Relaxed crystal structures

PtVO4 (I41md), relaxed in r2SCAN+rVV10:
{"group": "I4_1md", "cell": {"a": 6.35, "c": 6.118}, "sites": [["Pt", "4a", 0, 0, 0], ["V", "4a", 0, 0, 0.4968], ["O", "8b", 0, 0.3027, 0.5045], ["O", "8b", 0, 0.3105, 0.9893]]}

MnGeO4 (I41md), relaxed in r2SCAN+rVV10:
{"group": "I4_1md", "cell": {"a": 6.201, "c": 5.761}, "sites": [["Ge", "4a", 0, 0, 0], ["Mn", "4a", 0, 0, 0.5009], ["O", "8b", 0, 0.3057, 0.5011], ["O", "8b", 0, 0.3054, 0.0017]]}

AlVO4 (C2/m), relaxed in r2SCAN+rVV10:
{"group": "C2/m", "cell": {"a": 11.641, "b": 3.597, "c": 6.338, "beta": 107.87}, "sites": [["Al", "4i", 0.2054, 0, 0.3177], ["V", "4i", 0.101, 0, 0.7369], ["O", "4i", 0.1404, 0, 0.0086], ["O", "4i", 0.2619, 0, 0.6483], ["O", "4i", 0.0522, 0, 0.3484], ["O", "4i", 0.3671, 0, 0.3039]]}

LiMnO4 (C2/m), relaxed in r2SCAN+rVV10:
{"group": "C2/m", "cell": {"a": 8.29, "b": 7.735, "c": 4.692, "beta": 89.23}, "sites": [["Li", "4g", 0, 0.1831, 0], ["Mn", "4i", 0.2831, 0, 0.3573], ["O", "4i", 0.1015, 0, 0.2331], ["O", "8j", 0.3763, 0.1688, 0.2519], ["O", "4i", 0.2753, 0, 0.6935]]}

KMnO4 (Pnma), no spin, relaxed in r2SCAN+rVV10:
{"group": "Pnma", "cell": {"a": 8.956, "b": 5.528, "c": 7.256}, "sites": [["K", "4c", 0.1814, 0.25, 0.1589], ["Mn", "4c", 0.0645, 0.25, 0.6942], ["O", "4c", 0.904, 0.25, 0.5997], ["O", "4c", 0.1929, 0.25, 0.542], ["O", "8d", 0.0817, 0.0145, 0.8206]]}

ZnTeO4 (I41md), relaxed in r2SCAN+rVV10:
{"group": "I4_1md", "cell": {"a": 6.524, "c": 6.243}, "sites": [["Zn", "4a", 0, 0, 0], ["Te", "4a", 0, 0, 0.5269], ["O", "8b", 0, 0.3108, 0.5271], ["O", "8b", 0, 0.3014, 0.9883]]}

ZnTeO4 (Pbcn), relaxed in r2SCAN+rVV10:
{"group": "Pbcn", "cell": {"a": 4.651, "b": 5.552, "c": 10.291}, "sites": [["Zn", "4a", 0, 0, 0], ["Te", "4c", 0, 0.3115, 0.25], ["O", "8d", 0.1873, 0.286, 0.0908], ["O", "8d", 0.2431, 0.0495, 0.3248]]}

MnSnO4 (P21/c), relaxed in r2SCAN+rVV10:
{"group": "P2_1/c", "cell": {"a": 6.109, "b": 4.601, "c": 5.451, "beta": 124.27}, "sites": [["Mn", "2a", 0, 0, 0], ["Sn", "2b", 0.5, 0, 0], ["O", "4e", 0.136, 0.2919, 0.3074], ["O", "4e", 0.6636, 0.3312, 0.2943]]}

MnGeO4 (Cmmm), relaxed in r2SCAN+rVV10:
{"group": "Cmmm", "cell": {"a": 6.205, "b": 6.237, "c": 2.866}, "sites": [["Mn", "2a", 0, 0, 0], ["Ge", "2c", 0.5, 0, 0.5], ["O", "4g", 0.3057, 0, 0], ["O", "4j", 0, 0.1943, 0.5]]}

MnGeO4 (Pbcn), relaxed in r2SCAN+rVV10:
{"group": "Pbcn", "cell": {"a": 4.231, "b": 11.038, "c": 4.654}, "sites": [["Mn", "4c", 0, 0.0645, 0.25], ["Ge", "4c", 0, 0.3214, 0.25], ["O", "8d", 0.231, 0.1897, 0.0859], ["O", "8d", 0.2488, 0.0585, 0.5808]]}
